Relaxed structures from a DFT study of a neutral Bi atom on Si's site in clean Si(001)-2×1

They can include metastable forms and reference structures, such as a clean host or a free molecule. Learned potentials proposed many of the starting structures, and made any amorphous part.

A slab (BiH32Si223, net moment 1 μB), relaxed in r2SCAN+rVV10 with the first 64 atoms held:
256
Lattice="15.3748 0 0 0 15.3748 0 0 0 32.5" pbc="T T F"
H 1.133 1.922 6
H 2.711 1.922 6
H 4.977 1.922 6
H 6.554 1.922 6
H 8.82 1.922 6
H 10.398 1.922 6
H 12.664 1.922 6
H 14.242 1.922 6
H 1.133 5.766 6
H 2.711 5.766 6
H 4.977 5.766 6
H 6.554 5.766 6
H 8.82 5.766 6
H 10.398 5.766 6
H 12.664 5.766 6
H 14.242 5.766 6
H 1.133 9.609 6
H 2.711 9.609 6
H 4.977 9.609 6
H 6.554 9.609 6
H 8.82 9.609 6
H 10.398 9.609 6
H 12.664 9.609 6
H 14.242 9.609 6
H 1.133 13.453 6
H 2.711 13.453 6
H 4.977 13.453 6
H 6.554 13.453 6
H 8.82 13.453 6
H 10.398 13.453 6
H 12.664 13.453 6
H 14.242 13.453 6
Si 0 1.922 6.968
Si 3.844 1.922 6.968
Si 7.687 1.922 6.968
Si 11.531 1.922 6.968
Si 0 5.766 6.968
Si 3.844 5.766 6.968
Si 7.687 5.766 6.968
Si 11.531 5.766 6.968
Si 0 9.609 6.968
Si 3.844 9.609 6.968
Si 7.687 9.609 6.968
Si 11.531 9.609 6.968
Si 0 13.453 6.968
Si 3.844 13.453 6.968
Si 7.687 13.453 6.968
Si 11.531 13.453 6.968
Si 0 0 8.327
Si 3.844 0 8.327
Si 7.687 0 8.327
Si 11.531 0 8.327
Si 0 3.844 8.327
Si 3.844 3.844 8.327
Si 7.687 3.844 8.327
Si 11.531 3.844 8.327
Si 0 7.687 8.327
Si 3.844 7.687 8.327
Si 7.687 7.687 8.327
Si 11.531 7.687 8.327
Si 0 11.531 8.327
Si 3.844 11.531 8.327
Si 7.687 11.531 8.327
Si 11.531 11.531 8.327
Si 1.922 0 9.681
Si 5.766 0 9.688
Si 9.609 0 9.68
Si 13.452 0 9.688
Si 1.922 3.844 9.681
Si 5.766 3.844 9.688
Si 9.609 3.844 9.68
Si 13.453 3.844 9.688
Si 1.922 7.688 9.681
Si 5.766 7.687 9.688
Si 9.609 7.687 9.68
Si 13.453 7.687 9.688
Si 1.922 11.531 9.681
Si 5.766 11.531 9.688
Si 9.609 11.531 9.68
Si 13.453 11.531 9.688
Si 1.922 1.922 11.037
Si 5.767 1.922 11.049
Si 9.609 1.922 11.036
Si 1.922 5.766 11.036
Si 5.766 5.766 11.049
Si 9.609 5.766 11.036
Si 13.452 5.766 11.049
Si 1.922 9.609 11.037
Si 5.767 9.609 11.049
Si 9.609 9.609 11.036
Si 1.922 13.453 11.037
Si 5.766 13.453 11.049
Si 9.608 13.453 11.035
Si 13.451 13.453 11.048
Si 13.452 1.922 11.05
Si 13.453 9.609 11.05
Si 0.008 1.921 12.402
Si 3.837 1.922 12.401
Si 7.696 1.922 12.402
Si 11.522 1.922 12.402
Si 0.007 5.765 12.401
Si 3.837 5.766 12.401
Si 7.696 5.765 12.402
Si 11.522 5.766 12.402
Si 0.008 9.609 12.402
Si 3.838 9.609 12.402
Si 7.696 9.609 12.402
Si 11.522 9.609 12.402
Si 0.005 13.453 12.398
Si 3.838 13.453 12.402
Si 7.696 13.452 12.401
Si 11.521 13.453 12.401
Si 3.837 0 13.76
Si 7.704 -0.001 13.76
Si 11.519 0 13.761
Si 0.008 3.844 13.76
Si 3.83 3.845 13.759
Si 7.697 3.844 13.761
Si 11.513 3.844 13.76
Si 0.014 7.686 13.76
Si 3.837 7.688 13.761
Si 7.705 7.687 13.761
Si 11.521 7.688 13.762
Si 0.008 11.533 13.758
Si 3.832 11.531 13.761
Si 7.697 11.531 13.761
Si 11.513 11.532 13.76
Si 0.012 15.373 13.759
Si 9.612 -0.001 15.148
Si 13.454 0 15.094
Si 1.919 3.844 15.142
Si 5.762 3.844 15.095
Si 9.604 3.844 15.148
Si 13.446 3.845 15.092
Si 1.926 7.688 15.143
Si 5.773 7.688 15.095
Si 9.613 7.688 15.149
Si 13.456 7.687 15.095
Si 1.919 11.534 15.139
Si 5.765 11.531 15.098
Si 9.604 11.531 15.148
Si 13.447 11.533 15.09
Si 1.925 15.371 15.139
Si 5.773 15.373 15.095
Si 5.766 1.921 16.442
Si 13.444 1.924 16.44
Si 5.769 5.766 16.444
Si 13.448 5.764 16.443
Si 5.773 9.607 16.446
Si 13.451 9.613 16.438
Si 5.772 13.453 16.447
Si 13.453 13.452 16.441
Si 1.913 1.917 16.504
Si 9.606 1.922 16.518
Si 1.922 5.766 16.513
Si 9.61 5.766 16.519
Si 1.919 9.614 16.506
Si 9.61 9.609 16.52
Si 1.931 13.453 16.513
Si 9.609 13.452 16.519
Si 3.872 1.906 17.822
Si 7.647 1.92 17.843
Si 11.563 1.925 17.843
Si 15.33 1.922 17.829
Si 3.884 5.766 17.835
Si 7.651 5.766 17.844
Si 11.567 5.764 17.845
Si 15.335 5.767 17.833
Si 3.879 9.619 17.826
Si 11.572 9.614 17.839
Si 15.336 9.616 17.83
Si 3.89 13.452 17.843
Si 7.653 13.45 17.848
Si 11.57 13.451 17.839
Si 15.345 13.454 17.827
Si 7.654 9.607 17.851
Si 3.882 0 19.202
Si 7.613 0.001 19.206
Si 11.568 0 19.194
Si 15.3 0 19.184
Si 3.9 3.827 19.171
Si 7.651 3.844 19.202
Si 11.591 3.845 19.212
Si 15.323 3.843 19.187
Si 3.866 7.701 19.181
Si 7.623 7.682 19.214
Si 11.571 7.691 19.195
Si 15.29 7.693 19.184
Si 3.939 11.528 19.201
Si 7.665 11.528 19.212
Si 11.611 11.532 19.203
Si 15.354 11.537 19.189
Si 1.893 0.001 20.434
Si 1.932 3.839 20.421
Si 1.886 7.7 20.426
Si 1.963 11.535 20.433
Si 9.59 15.369 20.443
Si 9.618 3.833 20.475
Si 9.603 7.693 20.459
Si 9.645 11.525 20.461
Si 5.769 3.798 20.638
Si 13.47 3.85 20.673
Si 5.724 7.719 20.653
Si 13.43 7.693 20.665
Si 5.808 11.52 20.686
Si 13.497 11.542 20.657
Si 5.742 15.369 20.68
Si 13.434 15.371 20.654
Si 1.863 5.767 21.737
Si 1.919 1.926 21.762
Si 9.621 1.904 21.792
Si 9.69 5.773 21.772
Si 1.937 9.615 21.769
Si 9.65 9.605 21.797
Si 1.931 13.456 21.768
Si 9.62 13.454 21.778
Si 5.539 5.745 21.939
Si 13.482 9.623 22.05
Si 5.765 1.915 22.095
Si 13.464 1.912 22.052
Si 13.442 5.776 22.074
Si 5.795 9.605 22.112
Si 5.776 13.446 22.083
Si 13.466 13.46 22.062
Si 7.805 1.719 23.33
Si 0.108 1.812 23.307
Si 3.722 2.031 23.314
Si 11.453 2.005 23.312
Si 3.631 5.647 23.298
Si 11.434 5.696 23.344
Si 0.087 5.877 23.307
Si 0.122 9.509 23.305
Si 7.854 9.545 23.34
Si 3.744 9.719 23.323
Si 11.477 9.737 23.297
Si 3.741 13.346 23.318
Si 11.442 13.364 23.304
Si 0.118 13.56 23.308
Si 7.81 13.559 23.316
Bi 7.675 5.881 23.558
Si 0.975 3.845 24.041
Si 2.824 7.702 24.043
Si 0.999 11.534 24.05
Si 8.731 11.567 24.01
Si 2.847 15.372 24.045
Si 10.55 15.368 24.046
Si 8.853 3.601 24.129
Si 10.661 7.751 24.139
Si 0.628 -0.001 24.765
Si 3.193 3.839 24.782
Si 11.053 3.819 24.801
Si 0.609 7.691 24.765
Si 3.218 11.534 24.775
Si 10.939 11.549 24.751
Si 8.335 15.323 24.811
Si 8.499 8 25.074

A slab (BiH32Si223, net moment 1 μB), relaxed in r2SCAN+rVV10 with the first 64 atoms held:
256
Lattice="15.3748 0 0 0 15.3748 0 0 0 32.5" pbc="T T F"
H 1.133 1.922 6
H 2.711 1.922 6
H 4.977 1.922 6
H 6.554 1.922 6
H 8.82 1.922 6
H 10.398 1.922 6
H 12.664 1.922 6
H 14.242 1.922 6
H 1.133 5.766 6
H 2.711 5.766 6
H 4.977 5.766 6
H 6.554 5.766 6
H 8.82 5.766 6
H 10.398 5.766 6
H 12.664 5.766 6
H 14.242 5.766 6
H 1.133 9.609 6
H 2.711 9.609 6
H 4.977 9.609 6
H 6.554 9.609 6
H 8.82 9.609 6
H 10.398 9.609 6
H 12.664 9.609 6
H 14.242 9.609 6
H 1.133 13.453 6
H 2.711 13.453 6
H 4.977 13.453 6
H 6.554 13.453 6
H 8.82 13.453 6
H 10.398 13.453 6
H 12.664 13.453 6
H 14.242 13.453 6
Si 0 1.922 6.968
Si 3.844 1.922 6.968
Si 7.687 1.922 6.968
Si 11.531 1.922 6.968
Si 0 5.766 6.968
Si 3.844 5.766 6.968
Si 7.687 5.766 6.968
Si 11.531 5.766 6.968
Si 0 9.609 6.968
Si 3.844 9.609 6.968
Si 7.687 9.609 6.968
Si 11.531 9.609 6.968
Si 0 13.453 6.968
Si 3.844 13.453 6.968
Si 7.687 13.453 6.968
Si 11.531 13.453 6.968
Si 0 0 8.327
Si 3.844 0 8.327
Si 7.687 0 8.327
Si 11.531 0 8.327
Si 0 3.844 8.327
Si 3.844 3.844 8.327
Si 7.687 3.844 8.327
Si 11.531 3.844 8.327
Si 0 7.687 8.327
Si 3.844 7.687 8.327
Si 7.687 7.687 8.327
Si 11.531 7.687 8.327
Si 0 11.531 8.327
Si 3.844 11.531 8.327
Si 7.687 11.531 8.327
Si 11.531 11.531 8.327
Si 1.922 0 9.681
Si 5.766 0 9.687
Si 9.609 0 9.681
Si 13.453 0.001 9.687
Si 1.922 3.844 9.681
Si 5.765 3.844 9.688
Si 9.609 3.844 9.681
Si 13.453 3.844 9.688
Si 1.922 7.687 9.681
Si 5.766 7.687 9.688
Si 9.609 7.687 9.681
Si 13.453 7.687 9.688
Si 1.922 11.531 9.681
Si 5.765 11.531 9.687
Si 9.609 11.531 9.681
Si 13.453 11.53 9.687
Si 1.922 1.922 11.037
Si 5.766 1.922 11.049
Si 9.609 1.922 11.037
Si 1.922 5.766 11.036
Si 5.766 5.766 11.049
Si 9.609 5.766 11.036
Si 13.453 5.766 11.05
Si 1.922 9.609 11.037
Si 5.766 9.609 11.049
Si 9.609 9.609 11.037
Si 1.922 13.453 11.036
Si 5.766 13.453 11.048
Si 9.609 13.453 11.036
Si 13.453 13.453 11.045
Si 13.453 1.922 11.05
Si 13.453 9.609 11.05
Si 0.008 1.921 12.403
Si 3.836 1.922 12.401
Si 7.695 1.921 12.401
Si 11.523 1.922 12.403
Si 0.008 5.765 12.402
Si 3.836 5.766 12.402
Si 7.695 5.766 12.402
Si 11.523 5.766 12.402
Si 0.008 9.609 12.403
Si 3.836 9.61 12.401
Si 7.695 9.609 12.401
Si 11.523 9.61 12.403
Si 0.005 13.452 12.398
Si 3.837 13.453 12.401
Si 7.694 13.453 12.401
Si 11.526 13.453 12.398
Si 3.83 0 13.76
Si 7.696 -0.001 13.761
Si 0.015 3.844 13.762
Si 3.835 3.844 13.761
Si 7.703 3.843 13.76
Si 11.523 3.845 13.762
Si 0.008 7.686 13.762
Si 3.828 7.688 13.76
Si 7.696 7.687 13.761
Si 11.516 7.687 13.762
Si 0.012 11.533 13.759
Si 3.836 11.532 13.761
Si 7.702 11.531 13.76
Si 11.524 11.534 13.759
Si 0.007 15.372 13.759
Si 11.519 15.373 13.759
Si 13.45 0 15.096
Si 1.926 3.843 15.146
Si 5.77 3.841 15.094
Si 9.612 3.843 15.146
Si 13.457 3.844 15.097
Si 1.919 7.688 15.146
Si 5.761 7.69 15.094
Si 9.605 7.688 15.146
Si 13.448 7.688 15.097
Si 1.924 11.536 15.14
Si 5.77 11.533 15.096
Si 9.614 11.537 15.14
Si 13.456 11.531 15.096
Si 1.917 15.369 15.14
Si 5.761 15.373 15.096
Si 9.608 15.37 15.14
Si 5.767 1.921 16.445
Si 13.455 1.922 16.446
Si 5.766 5.766 16.439
Si 13.453 5.766 16.445
Si 5.765 9.61 16.445
Si 13.45 9.609 16.446
Si 5.766 13.453 16.45
Si 13.453 13.453 16.444
Si 1.915 1.914 16.507
Si 9.618 1.915 16.507
Si 1.921 5.765 16.518
Si 9.61 5.766 16.518
Si 1.913 9.616 16.507
Si 9.616 9.617 16.507
Si 1.926 13.452 16.517
Si 9.606 13.453 16.517
Si 3.872 1.903 17.827
Si 7.661 1.905 17.828
Si 11.571 1.919 17.839
Si 15.34 1.921 17.842
Si 3.886 5.764 17.838
Si 7.645 5.767 17.838
Si 11.569 5.766 17.841
Si 15.337 5.765 17.841
Si 3.87 9.626 17.827
Si 7.659 9.628 17.827
Si 11.566 9.61 17.843
Si 15.335 9.612 17.839
Si 3.883 13.451 17.848
Si 7.648 13.455 17.848
Si 11.565 13.453 17.836
Si 15.34 13.453 17.836
Si 7.654 0 19.213
Si 3.848 3.827 19.177
Si 7.647 3.83 19.178
Si 11.571 3.843 19.196
Si 15.303 3.845 19.203
Si 3.884 7.701 19.178
Si 7.683 7.704 19.178
Si 11.603 7.686 19.204
Si 15.334 7.688 19.196
Si 3.877 11.531 19.213
Si 7.61 11.534 19.211
Si 11.562 11.535 19.197
Si 15.301 11.534 19.197
Si 3.921 15.372 19.211
Si 11.604 15.371 19.198
Si 15.344 15.371 19.196
Si 9.585 11.538 20.448
Si 1.946 15.368 20.448
Si 9.637 0.002 20.453
Si 1.894 3.837 20.466
Si 9.6 3.843 20.456
Si 1.931 7.688 20.455
Si 9.637 7.695 20.467
Si 1.894 11.53 20.453
Si 5.742 3.667 20.572
Si 5.789 7.864 20.572
Si 13.429 3.842 20.67
Si 13.477 7.689 20.671
Si 5.738 11.547 20.69
Si 13.426 11.541 20.659
Si 5.793 15.359 20.69
Si 13.48 15.365 20.659
Si 1.911 1.91 21.783
Si 9.62 1.924 21.782
Si 1.869 5.768 21.787
Si 9.662 5.763 21.787
Si 1.911 9.607 21.781
Si 9.62 9.621 21.784
Si 1.921 13.45 21.785
Si 9.61 13.456 21.785
Si 5.768 1.883 22.12
Si 13.452 1.908 22.052
Si 13.453 5.765 22.07
Si 5.763 9.648 22.12
Si 13.454 9.624 22.052
Si 5.766 13.453 22.096
Si 13.453 13.453 22.072
Bi 5.766 5.766 22.211
Si 3.704 1.827 23.332
Si 11.439 1.81 23.302
Si 0.087 1.999 23.305
Si 7.828 2.025 23.332
Si 0.073 5.659 23.334
Si 11.458 5.872 23.334
Si 3.703 9.505 23.331
Si 11.444 9.533 23.305
Si 0.092 9.721 23.302
Si 7.826 9.705 23.333
Si 0.104 13.342 23.316
Si 7.8 13.338 23.327
Si 3.731 13.568 23.326
Si 11.427 13.563 23.315
Si 8.075 5.62 23.524
Si 3.456 5.91 23.523
Si 2.843 11.547 24.047
Si 8.69 15.359 24.046
Si 10.614 3.831 24.091
Si 0.918 7.7 24.09
Si 10.552 11.544 24.057
Si 0.977 15.362 24.058
Si 2.75 3.798 24.151
Si 8.781 7.734 24.151
Si 3.197 0.003 24.783
Si 10.908 0.004 24.763
Si 0.52 3.808 24.78
Si 11.011 7.723 24.779
Si 0.625 11.526 24.764
Si 8.333 11.528 24.784
Si 8.42 3.745 24.908
Si 3.112 7.785 24.907

A slab (BiH32Si223, net moment 1 μB), relaxed in r2SCAN+rVV10 with the first 64 atoms held:
256
Lattice="15.3748 0 0 0 15.3748 0 0 0 32.5" pbc="T T F"
H 1.133 1.922 6
H 2.711 1.922 6
H 4.977 1.922 6
H 6.554 1.922 6
H 8.82 1.922 6
H 10.398 1.922 6
H 12.664 1.922 6
H 14.242 1.922 6
H 1.133 5.766 6
H 2.711 5.766 6
H 4.977 5.766 6
H 6.554 5.766 6
H 8.82 5.766 6
H 10.398 5.766 6
H 12.664 5.766 6
H 14.242 5.766 6
H 1.133 9.609 6
H 2.711 9.609 6
H 4.977 9.609 6
H 6.554 9.609 6
H 8.82 9.609 6
H 10.398 9.609 6
H 12.664 9.609 6
H 14.242 9.609 6
H 1.133 13.453 6
H 2.711 13.453 6
H 4.977 13.453 6
H 6.554 13.453 6
H 8.82 13.453 6
H 10.398 13.453 6
H 12.664 13.453 6
H 14.242 13.453 6
Si 0 1.922 6.968
Si 3.844 1.922 6.968
Si 7.687 1.922 6.968
Si 11.531 1.922 6.968
Si 0 5.766 6.968
Si 3.844 5.766 6.968
Si 7.687 5.766 6.968
Si 11.531 5.766 6.968
Si 0 9.609 6.968
Si 3.844 9.609 6.968
Si 7.687 9.609 6.968
Si 11.531 9.609 6.968
Si 0 13.453 6.968
Si 3.844 13.453 6.968
Si 7.687 13.453 6.968
Si 11.531 13.453 6.968
Si 0 0 8.327
Si 3.844 0 8.327
Si 7.687 0 8.327
Si 11.531 0 8.327
Si 0 3.844 8.327
Si 3.844 3.844 8.327
Si 7.687 3.844 8.327
Si 11.531 3.844 8.327
Si 0 7.687 8.327
Si 3.844 7.687 8.327
Si 7.687 7.687 8.327
Si 11.531 7.687 8.327
Si 0 11.531 8.327
Si 3.844 11.531 8.327
Si 7.687 11.531 8.327
Si 11.531 11.531 8.327
Si 1.922 0 9.681
Si 5.765 0 9.688
Si 9.609 0 9.681
Si 13.453 0.001 9.687
Si 1.922 3.844 9.681
Si 5.766 3.844 9.688
Si 9.609 3.844 9.681
Si 13.453 3.844 9.688
Si 1.922 7.687 9.681
Si 5.765 7.687 9.688
Si 9.609 7.687 9.681
Si 13.453 7.687 9.688
Si 1.922 11.531 9.681
Si 5.766 11.531 9.687
Si 9.609 11.531 9.681
Si 13.453 11.53 9.687
Si 1.922 1.922 11.036
Si 5.766 1.922 11.049
Si 9.609 1.922 11.036
Si 1.922 5.766 11.036
Si 5.766 5.766 11.049
Si 9.609 5.766 11.036
Si 13.453 5.766 11.049
Si 1.922 9.609 11.036
Si 5.766 9.609 11.049
Si 9.61 9.609 11.037
Si 1.922 13.453 11.036
Si 5.766 13.453 11.048
Si 9.609 13.453 11.036
Si 13.453 13.453 11.045
Si 13.453 1.923 11.05
Si 13.453 9.609 11.05
Si 0.008 1.922 12.402
Si 3.836 1.921 12.401
Si 7.695 1.921 12.401
Si 11.523 1.922 12.403
Si 0.008 5.765 12.402
Si 3.836 5.766 12.402
Si 7.695 5.765 12.402
Si 11.524 5.766 12.402
Si 0.008 9.609 12.402
Si 3.836 9.61 12.401
Si 7.695 9.61 12.401
Si 11.523 9.609 12.402
Si 0.005 13.453 12.398
Si 3.837 13.453 12.4
Si 7.694 13.453 12.4
Si 11.526 13.453 12.398
Si 3.835 0 13.761
Si 7.702 -0.001 13.76
Si 0.008 3.844 13.762
Si 3.828 3.844 13.76
Si 7.697 3.843 13.761
Si 11.516 3.845 13.762
Si 0.015 7.686 13.761
Si 3.835 7.688 13.761
Si 7.704 7.687 13.76
Si 11.523 7.687 13.762
Si 0.006 11.533 13.758
Si 3.829 11.532 13.76
Si 7.696 11.532 13.76
Si 11.519 11.533 13.758
Si 0.012 15.373 13.758
Si 11.525 15.373 13.758
Si 13.456 0 15.096
Si 1.918 3.843 15.146
Si 5.761 3.842 15.093
Si 9.605 3.843 15.146
Si 13.448 3.844 15.097
Si 1.926 7.688 15.146
Si 5.771 7.69 15.093
Si 9.613 7.688 15.146
Si 13.458 7.687 15.097
Si 1.916 11.537 15.139
Si 5.761 11.533 15.096
Si 9.608 11.537 15.14
Si 13.45 11.531 15.096
Si 1.923 15.369 15.14
Si 5.77 15.373 15.096
Si 9.615 15.369 15.14
Si 5.765 1.921 16.443
Si 13.45 1.922 16.446
Si 5.766 5.766 16.439
Si 13.453 5.765 16.445
Si 5.767 9.61 16.443
Si 13.456 9.609 16.446
Si 5.766 13.453 16.449
Si 13.453 13.453 16.445
Si 1.912 1.915 16.506
Si 9.617 1.915 16.506
Si 1.92 5.765 16.517
Si 9.611 5.766 16.517
Si 1.914 9.616 16.506
Si 9.619 9.616 16.506
Si 1.924 13.453 16.516
Si 9.607 13.453 16.516
Si 3.869 1.904 17.826
Si 7.66 1.905 17.825
Si 11.566 1.922 17.843
Si 15.335 1.919 17.84
Si 3.886 5.765 17.837
Si 7.646 5.766 17.837
Si 11.569 5.765 17.842
Si 15.337 5.766 17.842
Si 3.871 9.627 17.825
Si 7.662 9.627 17.826
Si 11.571 9.612 17.839
Si 15.339 9.61 17.843
Si 3.883 13.454 17.846
Si 7.649 13.452 17.846
Si 11.566 13.453 17.836
Si 15.34 13.453 17.836
Si 3.875 -0.001 19.21
Si 7.611 -0.001 19.209
Si 3.884 3.828 19.177
Si 7.685 3.828 19.175
Si 11.603 3.845 19.204
Si 15.335 3.843 19.197
Si 3.846 7.703 19.175
Si 7.647 7.703 19.177
Si 11.571 7.688 19.196
Si 15.302 7.686 19.204
Si 3.921 11.532 19.208
Si 7.656 11.532 19.211
Si 11.605 11.534 19.198
Si 15.344 11.534 19.197
Si 11.562 15.372 19.197
Si 15.301 15.371 19.198
Si 1.947 11.535 20.448
Si 9.585 15.372 20.449
Si 1.893 -0.001 20.453
Si 1.932 3.839 20.456
Si 9.637 3.838 20.467
Si 1.894 7.693 20.466
Si 9.599 7.692 20.456
Si 9.638 11.531 20.453
Si 5.791 3.666 20.568
Si 5.741 7.865 20.568
Si 13.477 3.841 20.671
Si 13.428 7.689 20.672
Si 5.793 11.548 20.686
Si 13.48 11.541 20.66
Si 5.738 15.358 20.685
Si 13.425 15.365 20.66
Si 1.913 1.921 21.784
Si 9.618 1.912 21.788
Si 1.87 5.761 21.784
Si 9.662 5.772 21.785
Si 1.914 9.619 21.786
Si 9.618 9.61 21.785
Si 1.922 13.453 21.784
Si 9.61 13.453 21.784
Si 5.763 1.882 22.116
Si 13.453 1.908 22.054
Si 13.452 5.765 22.071
Si 5.769 9.649 22.116
Si 13.451 9.623 22.055
Si 5.766 13.453 22.092
Si 13.453 13.452 22.073
Bi 5.766 5.766 22.204
Si 0.092 1.806 23.303
Si 7.822 1.829 23.335
Si 3.707 2.021 23.334
Si 11.443 2.004 23.307
Si 11.456 5.665 23.333
Si 0.075 5.866 23.333
Si 0.089 9.527 23.305
Si 7.824 9.509 23.334
Si 3.71 9.701 23.336
Si 11.438 9.726 23.305
Si 3.732 13.338 23.325
Si 11.425 13.348 23.315
Si 0.106 13.558 23.314
Si 7.8 13.568 23.323
Si 3.458 5.62 23.519
Si 8.074 5.913 23.519
Si 8.688 11.548 24.049
Si 2.841 15.358 24.05
Si 0.923 3.825 24.089
Si 8.778 3.8 24.149
Si 10.606 7.706 24.089
Si 0.983 11.538 24.059
Si 10.549 15.368 24.06
Si 2.754 7.731 24.152
Si 8.325 0.003 24.783
Si 11.009 3.816 24.78
Si 0.522 7.716 24.778
Si 3.206 11.528 24.783
Si 10.909 11.533 24.765
Si 0.619 15.373 24.764
Si 3.12 3.745 24.904
Si 8.41 7.786 24.907
